Relaxed crystal structures

Cu3BSe4 (I-42m), relaxed in r2SCANh:
{"group": "I-42m", "cell": {"a": 5.283, "c": 10.597}, "sites": [["Cu", "2a", 0, 0, 0], ["Cu", "4d", 0, 0.5, 0.25], ["B", "2b", 0, 0, 0.5], ["Se", "8i", 0.2243, 0.2243, 0.3864]]}
